Relaxed structures from a DFT study of an O vacancy in amorphous InGaZnO4 of low density (5.24 g/cm³)

They can include metastable forms and reference structures, such as a clean host or a free molecule. Learned potentials proposed many of the starting structures, and made any amorphous part.

A periodic cell (Ga24In24O95Zn24, charge +2), relaxed in HSE06:
167
Lattice="13.4954 0 0 0 13.4954 0 0 0 13.4954" pbc="T T T"
O 4.381 0.924 0.127
O 10.015 9.563 0.064
O 4.713 11.243 0.195
Ga 6.031 7.819 0.332
In 9.046 13.204 0.271
O 7.156 0.64 0.44
O 1.64 12.764 0.433
O 9.898 1.606 0.578
O 1.997 9.76 0.617
O 12.785 10.266 0.557
O 6.01 6.002 0.744
Ga 0.793 5.923 0.79
O 2.549 6.419 0.772
Zn 8.182 2.523 0.909
O 10.871 12.396 0.973
Ga 11.089 10.572 1.081
Zn 9.002 8.238 1.179
In 6.043 12.419 1.199
Zn 2.073 3.16 1.271
O 3.862 3.706 1.338
Zn 3.136 11.145 1.337
O 8.064 11.723 1.308
O 12.756 1.437 1.544
O 0.593 4.301 1.539
O 4.683 8.184 1.551
Zn 0.426 9.095 1.556
In 4.226 5.685 1.803
O 13.393 7.145 1.836
Zn 0.938 0.247 1.977
In 4.357 1.797 2.085
O 10.283 7.335 2.314
In 11.496 0.087 2.497
Zn 12.953 3.126 2.475
Zn 11.716 6.176 2.613
O 2.203 1.597 2.69
O 4.996 13.439 2.686
O 8.364 3.058 2.767
O 11.322 4.17 2.943
O 11.244 10.14 2.911
O 8.525 9.187 3.006
Zn 4.975 9.38 3.019
O 6.234 10.944 2.951
Ga 8.091 10.941 2.988
O 13.18 12.553 3.071
O 5.561 2.909 3.307
O 3.526 10.859 3.304
Ga 10.2 8.698 3.539
O 0.464 9.577 3.493
Ga 9.984 3.004 3.551
O 10.218 1.108 3.671
O 4.304 5.768 3.806
Zn 0.58 7.447 3.833
Ga 12.748 10.895 3.788
Ga 7.133 2.411 3.995
O 9.265 11.839 4.151
O 0.046 3.065 4.341
O 2.318 7.881 4.304
In 5.067 12.137 4.258
Zn 2.249 9.832 4.391
O 12.557 6.375 4.476
O 7.319 0.729 4.598
Ga 8.96 0.073 4.656
In 1.844 2.249 4.676
In 5.072 4.243 4.9
O 5.186 8.689 4.862
In 12.092 4.301 5.08
O 10.215 3.353 5.333
O 10.466 8.347 5.3
O 3.588 2.93 5.419
In 3.884 7.124 5.358
O 7.007 3.572 5.463
O 12.308 11.139 5.55
O 6.511 11.258 5.654
Zn 10.477 11.644 5.857
Ga 6.328 9.462 6.019
O 4.401 13.016 6.042
O 1.961 0.884 6.239
O 9.784 0.005 6.335
O 2.128 10.617 6.254
Zn 4.165 1.425 6.403
In 11.97 7.232 6.374
O 4.955 5.659 6.461
Zn 10.344 1.926 6.695
O 7.695 8.464 6.788
Ga 9.473 8.829 6.774
Zn 2.517 12.522 6.785
O 12.095 5.222 6.938
O 0.06 8.419 6.88
O 12.175 2.241 7.093
In 0.1 10.591 7.131
O 3.044 7.733 7.218
O 9.735 10.563 7.293
In 7.269 3.067 7.387
In 5.705 11.973 7.449
In 0.451 1.217 7.626
O 5.529 1.914 7.698
O 5.5 9.799 7.694
O 0.973 3.355 7.76
In 3.445 9.741 7.769
Ga 12.713 3.828 7.931
O 10.646 7.919 7.886
O 0.797 12.554 7.878
Ga 1.376 7.726 7.964
O 8.855 1.986 8.129
Zn 8.828 13.415 8.079
Ga 5.152 5.532 8.251
O 3.748 11.866 8.399
Zn 7.016 7.984 8.537
O 6.823 4.663 8.65
O 7.036 12.913 8.672
Zn 1.918 4.572 8.847
O 12.386 10.852 8.814
O 1.719 9.333 8.919
Ga 10.576 10.761 8.948
O 0.898 6.318 9.027
O 3.836 4.602 9.091
O 5.474 7.104 9.162
O 10.064 12.491 9.314
In 5.647 1.123 9.534
O 8.545 7.09 9.495
O 13.25 0.973 9.573
O 12.121 3.77 9.649
Ga 10.246 7.819 9.69
In 0.098 12.389 9.879
Ga 7.875 5.434 10.02
Zn 8.882 2.284 10.207
Ga 3.62 12.133 10.245
O 9.92 9.559 10.254
Ga 12.136 2.089 10.442
O 9.185 4.21 10.367
Zn 10.874 4.998 10.385
O 11.554 6.775 10.541
Ga 1.943 9.582 10.744
Zn 7.201 12.444 10.662
O 7.324 1.228 10.808
O 1.886 3.947 10.76
Ga 3.748 3.916 10.829
O 5.157 13.007 10.766
O 2.206 13.159 10.804
O 10.494 1.372 10.865
In 0.195 6.712 10.93
O 3.608 10.382 10.857
O 4.571 2.281 10.971
Zn 5.234 6.809 11.029
Ga 10.566 13.015 11.003
O 0.708 10.825 11.137
O 6.929 10.639 11.288
O 7.003 5.93 11.525
O 1.67 8.012 11.648
O 12.277 12.668 11.609
O 4.527 5.129 11.934
O 9.105 12.288 11.896
O 12.595 2.778 12.095
Ga 0.751 3.611 12.146
In 8.673 10.024 12.107
Zn 5.202 10.27 12.062
O 4.882 8.221 12.343
In 2.67 0.622 12.544
In 5.978 1.594 12.458
O 0.256 5.427 12.543
Ga 6.184 4.887 12.792
In 0.2 11.631 12.92
O 1.68 2.336 13.071
O 6.917 3.299 13.187
In 3.067 8.199 13.409
O 7.617 8.515 13.424
Zn 11.639 1.948 13.468

A periodic cell (Ga24In24O95Zn24, charge +2), relaxed in r2SCAN:
167
Lattice="13.4954 0 0 0 13.4954 0 0 0 13.4954" pbc="T T T"
O 7.547 8.488 0.044
O 9.974 9.486 0.124
O 4.512 11.285 0.078
O 4.463 0.838 0.253
In 8.977 13.151 0.267
Ga 5.952 7.786 0.352
O 7.176 0.684 0.516
O 1.633 12.656 0.451
O 1.923 9.674 0.599
O 12.752 10.166 0.583
O 9.929 1.494 0.74
O 2.483 6.341 0.724
Ga 0.711 5.897 0.751
O 6.012 5.981 0.785
O 7.828 11.47 0.808
O 10.834 12.316 0.843
Zn 8.193 2.494 1.005
O 0.543 4.085 1.041
Ga 11.066 10.51 1.109
In 5.831 12.521 1.062
Zn 2.09 2.93 1.235
Zn 8.962 8.163 1.236
Zn 2.971 11.143 1.275
O 12.73 1.393 1.546
O 3.781 3.66 1.508
O 4.566 8.119 1.538
Zn 0.405 9.015 1.598
In 4.176 5.675 1.788
Zn 0.84 0.169 1.949
O 13.38 7.06 1.906
In 4.443 1.854 2.327
In 11.316 0.059 2.408
Zn 13.018 3.123 2.374
O 10.236 7.37 2.412
O 2.19 1.438 2.645
Zn 11.678 6.212 2.679
O 6.113 10.938 2.747
Ga 7.961 11 2.656
O 5.226 0.038 2.82
O 8.567 3.134 2.78
O 11.467 4.212 2.934
O 8.476 9.302 3.014
Zn 4.871 9.356 2.957
O 11.184 10.221 2.974
O 13.063 12.542 3.015
O 5.863 3.115 3.146
O 3.445 10.865 3.238
O 9.011 12.371 3.337
O 0.428 9.566 3.515
Ga 10.167 3.033 3.588
Ga 10.136 8.789 3.583
O 4.274 5.808 3.801
Ga 12.732 10.915 3.807
O 10.447 1.19 3.851
Zn 0.561 7.471 3.937
Ga 7.335 2.668 4.071
O 0.266 3.285 4.189
In 5.026 12.04 4.204
O 2.318 7.908 4.313
Zn 2.223 9.85 4.404
O 12.54 6.421 4.521
Ga 9.021 0.148 4.626
In 1.859 2.139 4.607
In 5.081 4.259 4.829
O 5.163 8.721 4.822
O 3.831 2.595 4.902
O 7.639 1.2 5.094
In 12.239 4.322 5.11
O 10.484 8.439 5.321
O 10.31 3.468 5.369
In 3.874 7.13 5.384
O 7.047 3.869 5.486
O 12.474 11.167 5.615
O 6.586 11.259 5.552
Ga 6.381 9.462 5.936
O 4.44 12.953 5.999
O 2.081 0.947 6.291
Zn 4.249 1.375 6.306
O 2.224 10.629 6.253
Zn 10.907 11.855 6.332
O 9.872 13.446 6.314
In 11.942 7.257 6.417
O 4.734 5.519 6.496
Zn 10.412 1.967 6.653
O 7.728 8.469 6.731
O 0.11 8.399 6.822
Ga 9.488 8.932 6.786
Zn 2.587 12.534 6.804
O 12.285 2.277 6.985
O 12.206 5.251 6.979
In 0.247 10.545 7.212
In 7.316 2.984 7.283
O 3.098 7.759 7.264
O 9.744 10.659 7.331
In 5.798 11.978 7.392
In 0.538 1.243 7.683
O 5.509 1.913 7.659
O 5.593 9.787 7.659
In 3.523 9.754 7.821
O 1.036 3.356 7.875
Ga 1.401 7.715 7.94
O 10.645 7.999 7.904
O 0.9 12.584 7.915
Ga 12.762 3.831 7.962
O 8.939 1.978 8.094
Zn 8.859 13.441 8.072
Ga 5.125 5.423 8.27
O 3.836 11.882 8.372
Zn 6.961 8.007 8.473
O 6.798 4.565 8.631
O 12.367 10.964 8.742
O 7.069 12.944 8.672
O 1.656 9.395 8.848
Zn 1.905 4.596 9.007
O 0.899 6.328 9.01
Ga 10.563 10.765 9.032
O 5.47 7.037 9.129
O 3.824 4.553 9.217
O 10.122 12.551 9.291
O 8.49 7.097 9.422
In 5.607 1.187 9.548
O 13.214 0.99 9.586
O 12.095 3.766 9.65
Ga 10.168 7.865 9.702
In 0.103 12.418 9.905
Ga 7.841 5.43 9.953
Zn 8.88 2.313 10.185
Ga 3.657 12.123 10.212
O 9.176 4.227 10.311
Zn 10.847 5.034 10.331
O 9.902 9.591 10.285
Ga 12.136 2.117 10.499
O 11.501 6.801 10.486
Zn 7.188 12.413 10.632
Ga 1.908 9.592 10.694
O 3.613 10.325 10.713
O 7.292 1.337 10.794
O 5.17 13.023 10.774
O 2.221 13.1 10.8
O 10.474 1.414 10.927
In 0.13 6.733 10.894
Ga 3.685 3.908 10.98
O 1.831 4.077 10.962
Zn 5.236 6.771 11.008
Ga 10.54 13.051 11.011
O 4.484 2.24 11.076
O 0.648 10.79 11.134
O 6.842 10.62 11.286
O 7.013 5.926 11.501
O 1.688 7.997 11.559
O 12.249 12.672 11.625
O 9.01 12.355 11.82
O 4.549 5.12 12.029
Zn 5.12 10.235 12.037
O 12.563 2.789 12.159
O 4.856 8.19 12.322
Ga 0.696 3.649 12.384
In 8.458 10.162 12.426
In 5.997 1.64 12.503
O 0.067 5.534 12.529
In 2.77 0.51 12.572
Ga 6.252 4.898 12.814
In 0.118 11.576 12.937
O 1.72 2.199 13.004
O 6.991 3.315 13.234
In 2.995 8.13 13.34
Zn 11.599 1.91 13.478

A periodic cell (Ga24In24O95Zn24, charge +2), relaxed in HSE06:
167
Lattice="13.4954 0 0 0 13.4954 0 0 0 13.4954" pbc="T T T"
O 7.554 8.475 0.07
O 9.988 9.494 0.134
O 4.552 11.268 0.107
O 4.427 0.864 0.157
In 8.987 13.19 0.222
Ga 5.954 7.786 0.369
O 7.148 0.649 0.482
O 1.601 12.728 0.458
O 9.887 1.554 0.629
O 1.945 9.704 0.602
O 12.76 10.239 0.565
Ga 0.747 5.884 0.787
O 5.969 5.976 0.77
O 2.507 6.372 0.758
O 7.886 11.488 0.827
O 10.807 12.349 0.876
Zn 8.183 2.514 0.966
Ga 11.073 10.54 1.103
In 5.882 12.477 1.061
Zn 8.991 8.135 1.232
Zn 2.036 3.092 1.286
Zn 3.017 11.14 1.303
O 3.815 3.682 1.391
O 0.528 4.22 1.434
O 12.686 1.398 1.56
O 4.595 8.156 1.558
Zn 0.393 9.061 1.567
In 4.176 5.67 1.817
O 13.379 7.113 1.854
Zn 0.84 0.231 1.989
In 4.375 1.816 2.128
O 10.25 7.334 2.411
In 11.32 0.047 2.452
Zn 12.913 3.092 2.474
O 5.101 0.003 2.714
O 2.189 1.544 2.684
Zn 11.71 6.197 2.657
Ga 8.025 10.983 2.669
O 8.4 3.074 2.804
O 6.182 10.986 2.772
O 11.23 10.176 2.95
O 11.341 4.207 2.968
O 8.511 9.276 2.997
Zn 4.941 9.393 2.976
O 13.062 12.559 3.037
O 5.604 2.933 3.33
O 3.502 10.878 3.264
O 9.142 12.25 3.41
O 0.46 9.589 3.494
Ga 10.014 3.054 3.608
Ga 10.165 8.76 3.568
O 10.34 1.206 3.788
O 4.278 5.792 3.815
Ga 12.747 10.914 3.8
Zn 0.586 7.473 3.88
Ga 7.176 2.502 4.072
In 5.067 12.109 4.201
O 0.088 3.119 4.315
O 2.331 7.91 4.321
Zn 2.248 9.855 4.392
O 12.573 6.402 4.505
Ga 8.995 0.1 4.602
In 1.846 2.232 4.66
O 5.226 8.718 4.817
O 7.469 0.953 4.934
In 5.056 4.276 4.909
In 12.139 4.329 5.096
O 10.493 8.397 5.307
O 3.601 2.916 5.382
O 10.232 3.446 5.386
In 3.912 7.17 5.365
O 7.01 3.723 5.486
O 12.467 11.165 5.601
O 6.562 11.286 5.561
Ga 6.377 9.493 5.974
O 4.431 13.02 5.983
O 1.979 0.883 6.225
O 2.203 10.629 6.252
Zn 10.882 11.857 6.28
O 9.84 13.45 6.291
Zn 4.198 1.424 6.37
In 11.974 7.24 6.397
O 4.927 5.68 6.476
Zn 10.363 1.954 6.664
O 7.741 8.524 6.783
Ga 9.521 8.904 6.778
Zn 2.559 12.54 6.771
O 0.106 8.397 6.855
O 12.158 5.229 6.962
O 12.204 2.22 7.083
O 3.102 7.778 7.242
In 0.233 10.547 7.195
O 9.802 10.627 7.305
In 7.289 3.043 7.353
In 5.752 12.017 7.374
In 0.493 1.215 7.641
O 5.538 9.862 7.633
O 5.546 1.893 7.686
O 0.998 3.339 7.778
In 3.499 9.779 7.805
Ga 12.733 3.807 7.936
Ga 1.421 7.72 7.946
O 10.662 7.94 7.881
O 0.872 12.567 7.908
O 8.887 1.971 8.096
Zn 8.847 13.422 8.063
Ga 5.179 5.524 8.258
O 3.804 11.92 8.371
Zn 7.09 7.958 8.517
O 6.835 4.633 8.653
O 7.066 12.901 8.662
O 12.401 10.934 8.756
Zn 1.942 4.567 8.855
O 1.685 9.38 8.868
O 0.95 6.321 9.015
Ga 10.598 10.746 9.008
O 3.859 4.601 9.108
O 5.531 7.104 9.155
O 10.126 12.522 9.27
In 5.66 1.138 9.54
O 8.584 7.056 9.475
O 13.264 0.982 9.582
O 12.134 3.76 9.651
Ga 10.262 7.844 9.7
In 0.106 12.409 9.885
Ga 7.887 5.422 10.016
Zn 8.898 2.298 10.19
O 9.977 9.56 10.247
Ga 3.649 12.15 10.215
O 9.206 4.209 10.363
Zn 10.885 5.008 10.359
Ga 12.144 2.088 10.456
O 11.58 6.77 10.513
Zn 7.191 12.352 10.609
Ga 1.915 9.596 10.708
O 3.603 10.359 10.735
O 7.317 1.318 10.798
Ga 3.75 3.91 10.845
O 1.89 3.956 10.778
O 5.193 13.002 10.76
O 2.234 13.141 10.822
O 10.496 1.385 10.88
In 0.199 6.692 10.905
O 4.558 2.266 10.994
Zn 5.266 6.804 11.022
Ga 10.547 13.025 10.983
O 0.69 10.831 11.14
O 6.864 10.591 11.322
O 7.025 5.919 11.536
O 1.673 8.013 11.596
O 12.256 12.67 11.604
O 9.032 12.339 11.816
O 4.545 5.124 11.938
Zn 5.113 10.238 12.031
O 12.605 2.755 12.115
Ga 0.759 3.595 12.169
O 4.851 8.197 12.349
In 5.997 1.621 12.458
O 0.244 5.423 12.523
In 8.437 10.173 12.507
In 2.69 0.569 12.582
Ga 6.197 4.887 12.805
In 0.136 11.623 12.92
O 1.714 2.301 13.055
O 6.917 3.303 13.245
In 3.009 8.15 13.38
Zn 11.62 1.925 13.469

A periodic cell (Ga24In24O95Zn24, charge +2), relaxed in r2SCAN:
167
Lattice="13.4954 0 0 0 13.4954 0 0 0 13.4954" pbc="T T T"
O 9.913 9.705 0.153
O 4.616 11.24 0.155
Ga 6.025 7.774 0.283
O 4.487 0.947 0.37
In 9.042 13.383 0.435
O 1.901 9.66 0.516
O 1.774 12.62 0.462
O 12.763 10.251 0.59
Ga 0.733 5.865 0.686
O 2.489 6.38 0.723
O 10.109 1.755 0.767
O 6.077 5.947 0.779
O 0.718 4.038 0.962
O 10.89 12.502 1.028
Zn 2.358 2.935 1.108
Ga 11.084 10.674 1.094
Zn 8.912 8.383 1.241
In 5.915 12.493 1.18
Zn 3.034 11.06 1.271
O 4.62 8.075 1.486
Zn 0.364 8.979 1.53
O 12.888 1.322 1.605
O 3.941 3.728 1.668
Zn 7.056 3.694 1.732
In 4.175 5.798 1.83
O 13.338 7.006 1.811
O 7.969 12.41 1.887
Zn 1.055 0.141 1.966
Ga 10.158 2.734 2.345
Zn 13.221 3.127 2.325
O 10.223 7.438 2.313
Zn 11.575 6.148 2.54
In 4.505 1.883 2.592
O 2.237 1.528 2.663
O 11.476 4.05 2.662
In 11.63 13.486 2.663
O 8.677 3.67 2.787
O 6.135 10.832 2.825
O 11.221 10.272 2.943
O 5.136 13.462 2.883
Zn 4.937 9.261 2.958
O 8.519 9.4 3.061
O 13.332 12.457 3.137
O 6.151 3.049 3.233
O 3.407 10.705 3.223
Ga 7.973 11.139 3.218
O 10.243 1.202 3.542
Ga 10.186 8.814 3.539
O 0.409 9.411 3.479
O 4.591 5.822 3.8
Zn 0.502 7.284 3.825
Ga 12.796 10.81 3.833
O 0.198 3.287 4.201
O 2.275 7.679 4.242
In 4.901 11.919 4.206
O 12.412 6.282 4.375
Zn 2.199 9.645 4.38
O 9.175 12.035 4.383
In 1.871 2.248 4.619
Ga 8.346 3.249 4.562
Ga 9.061 0.324 4.816
O 3.928 2.56 4.782
In 5.315 4.193 4.808
O 5.092 8.657 4.846
In 11.921 4.135 4.937
O 7.84 1.578 5.257
O 10.484 8.411 5.277
O 10.038 3.37 5.389
In 3.863 6.995 5.368
O 6.531 11.188 5.511
O 12.319 11.11 5.576
O 7.222 4.175 5.689
Ga 6.332 9.399 5.939
Zn 10.508 11.702 5.915
O 4.385 12.901 5.988
O 2.086 0.975 6.247
O 2.14 10.577 6.175
Zn 4.229 1.34 6.274
In 11.925 7.166 6.302
O 9.976 0.054 6.455
O 4.669 5.355 6.475
O 7.713 8.41 6.693
Zn 10.372 2.003 6.809
O 12.265 2.308 6.842
O 12.064 5.158 6.813
O 0.048 8.367 6.764
Ga 9.48 8.874 6.752
Zn 2.545 12.498 6.772
In 0.128 10.545 7.145
O 3.051 7.712 7.179
In 7.292 2.867 7.3
O 9.7 10.598 7.324
In 5.78 11.938 7.385
In 0.474 1.216 7.584
O 5.544 9.768 7.629
O 5.402 1.988 7.65
In 3.474 9.72 7.7
O 1.011 3.331 7.794
Ga 12.748 3.844 7.847
O 10.644 7.93 7.844
O 0.859 12.556 7.842
Ga 1.356 7.69 7.865
O 8.933 1.985 8.224
Ga 5.145 5.318 8.229
Zn 8.867 13.421 8.158
Zn 7.006 7.855 8.405
O 3.782 11.824 8.358
O 6.979 13.102 8.51
O 6.792 4.478 8.674
O 1.668 9.339 8.797
O 12.387 10.882 8.804
Zn 1.905 4.554 8.91
O 0.854 6.273 8.906
O 5.461 6.982 9.028
Ga 10.574 10.771 8.968
O 3.8 4.55 9.188
O 8.515 7.021 9.415
O 10.061 12.478 9.421
O 13.156 0.932 9.478
In 5.644 1.113 9.505
O 12.078 3.718 9.555
Ga 10.206 7.78 9.633
In 0.134 12.389 9.889
Ga 7.85 5.355 9.956
Zn 8.913 2.277 10.248
O 9.906 9.525 10.246
Ga 3.632 12.075 10.196
Zn 10.868 4.976 10.327
Ga 12.152 2.086 10.442
O 9.186 4.199 10.421
O 11.531 6.748 10.446
Ga 1.943 9.531 10.63
O 7.289 1.331 10.803
In 0.18 6.64 10.828
O 3.627 10.303 10.784
O 2.188 13.031 10.841
O 5.063 13.056 10.816
Ga 3.657 3.894 10.927
O 1.806 4.079 10.888
Zn 5.18 6.794 10.903
O 10.521 1.37 10.977
O 4.532 2.276 11.046
O 0.659 10.705 11.08
Ga 10.632 13.004 11.099
Zn 7.159 12.714 11.309
O 6.939 5.912 11.439
O 6.919 10.785 11.376
O 1.738 7.92 11.485
O 12.376 12.693 11.681
O 4.432 5.181 11.984
In 8.704 10.083 12.045
O 12.676 2.682 12.102
Zn 5.199 10.261 12.054
O 9.246 12.299 12.093
O 4.897 8.177 12.28
Ga 0.762 3.599 12.352
In 5.958 1.699 12.537
O 0.065 5.482 12.486
In 2.918 0.463 12.562
Ga 6.115 4.925 12.723
O 1.877 2.192 12.931
In 0.317 11.508 12.91
O 7.057 0.058 13.199
In 3.017 8.126 13.259
O 6.817 3.384 13.381
O 7.573 8.572 13.429
Zn 11.866 1.7 13.458

A periodic cell (Ga24In24O95Zn24, charge +2), relaxed in HSE06:
167
Lattice="13.4954 0 0 0 13.4954 0 0 0 13.4954" pbc="T T T"
O 9.923 9.693 0.137
O 4.636 11.239 0.178
O 4.472 0.939 0.334
Ga 6.032 7.755 0.286
In 9.039 13.376 0.425
O 1.93 9.63 0.543
O 1.735 12.614 0.466
O 12.765 10.263 0.574
Ga 0.757 5.858 0.683
O 2.512 6.37 0.733
O 10.106 1.743 0.771
O 6.066 5.925 0.774
O 0.715 4.042 0.97
O 10.869 12.481 1.038
Zn 2.348 2.932 1.116
Ga 11.084 10.658 1.093
Zn 8.923 8.364 1.225
In 5.916 12.507 1.181
Zn 3.045 11.043 1.275
O 4.648 8.061 1.499
Zn 0.367 8.992 1.522
O 12.879 1.331 1.601
O 3.936 3.716 1.669
Zn 7.057 3.687 1.731
In 4.186 5.779 1.835
O 13.352 7 1.796
O 7.964 12.417 1.872
Zn 1.045 0.141 1.985
Ga 10.157 2.726 2.349
Zn 13.225 3.13 2.34
O 10.216 7.421 2.318
Zn 11.585 6.15 2.526
In 4.497 1.897 2.611
In 11.623 13.494 2.632
O 2.228 1.532 2.687
O 11.473 4.041 2.659
O 8.675 3.656 2.786
O 6.143 10.851 2.836
O 11.225 10.242 2.934
O 5.118 13.474 2.866
Zn 4.961 9.263 2.97
O 8.529 9.405 3.033
O 13.301 12.464 3.142
O 6.129 3.066 3.231
O 3.426 10.709 3.242
Ga 7.979 11.139 3.192
O 10.248 1.19 3.529
Ga 10.174 8.797 3.537
O 0.409 9.426 3.471
O 4.533 5.799 3.807
Zn 0.504 7.292 3.807
Ga 12.783 10.811 3.828
O 0.198 3.291 4.219
In 4.908 11.937 4.2
O 2.262 7.688 4.276
O 12.41 6.291 4.373
Zn 2.196 9.653 4.38
O 9.149 12.032 4.378
In 1.872 2.264 4.633
Ga 8.362 3.256 4.566
Ga 9.057 0.321 4.796
O 3.92 2.579 4.793
In 5.316 4.205 4.809
O 5.115 8.621 4.846
In 11.927 4.16 4.923
O 7.857 1.587 5.234
O 10.462 8.388 5.276
O 10.061 3.379 5.371
In 3.854 6.999 5.373
O 6.489 11.185 5.522
O 12.306 11.102 5.568
O 7.223 4.17 5.681
Zn 10.49 11.699 5.907
Ga 6.305 9.402 5.959
O 4.365 12.911 5.976
O 2.103 10.583 6.189
O 2.07 0.999 6.254
Zn 4.23 1.351 6.281
In 11.923 7.167 6.302
O 9.966 0.053 6.434
O 4.695 5.38 6.469
O 7.7 8.437 6.722
Zn 10.37 1.997 6.788
O 12.078 5.16 6.795
O 0.019 8.372 6.812
Ga 9.476 8.858 6.756
Zn 2.525 12.509 6.77
O 12.263 2.29 6.871
In 0.102 10.557 7.137
O 3.028 7.728 7.172
In 7.291 2.89 7.301
O 9.729 10.575 7.323
In 5.741 11.941 7.376
In 0.476 1.232 7.597
O 5.424 1.992 7.65
O 5.491 9.792 7.618
In 3.439 9.732 7.695
O 0.998 3.345 7.798
Ga 12.735 3.841 7.838
O 10.627 7.895 7.841
O 0.832 12.572 7.836
Ga 1.349 7.702 7.888
Zn 8.855 13.422 8.137
O 8.92 1.993 8.206
Ga 5.15 5.329 8.226
Zn 7.038 7.82 8.422
O 3.756 11.833 8.357
O 6.967 13.099 8.457
O 6.807 4.498 8.665
O 1.683 9.335 8.827
O 12.391 10.887 8.808
Zn 1.892 4.561 8.927
O 0.863 6.297 8.95
O 5.475 6.98 9.036
Ga 10.579 10.773 8.968
O 3.801 4.556 9.165
O 8.535 7.006 9.442
O 10.053 12.473 9.413
O 13.193 0.943 9.497
In 5.684 1.104 9.488
O 12.065 3.714 9.543
Ga 10.219 7.777 9.637
In 0.14 12.397 9.878
Ga 7.858 5.345 9.971
Zn 8.923 2.276 10.241
O 9.918 9.521 10.243
Ga 3.646 12.089 10.196
Ga 12.166 2.091 10.436
O 9.194 4.198 10.439
Zn 10.882 4.97 10.354
O 11.537 6.756 10.471
Ga 1.955 9.554 10.653
O 7.307 1.315 10.796
In 0.173 6.69 10.85
O 3.631 10.327 10.804
O 5.105 13.043 10.77
Ga 3.686 3.876 10.892
O 1.838 4.019 10.879
Zn 5.19 6.785 10.912
O 2.217 13.049 10.854
O 10.539 1.367 10.958
O 4.592 2.286 11.004
O 0.682 10.744 11.084
Ga 10.625 13.007 11.083
Zn 7.152 12.698 11.319
O 6.943 5.892 11.448
O 6.939 10.765 11.397
O 1.717 7.957 11.52
O 12.368 12.69 11.657
O 4.441 5.159 11.962
In 8.719 10.072 12.043
O 12.674 2.71 12.092
Zn 5.206 10.259 12.066
O 9.258 12.299 12.095
Ga 0.779 3.594 12.335
O 4.891 8.165 12.295
In 5.952 1.681 12.517
O 0.124 5.484 12.471
In 2.877 0.45 12.593
Ga 6.11 4.904 12.72
O 1.854 2.18 12.948
In 0.275 11.539 12.895
O 7.056 0.06 13.2
In 3.03 8.111 13.279
O 6.792 3.361 13.381
O 7.583 8.532 13.415
Zn 11.861 1.746 13.458
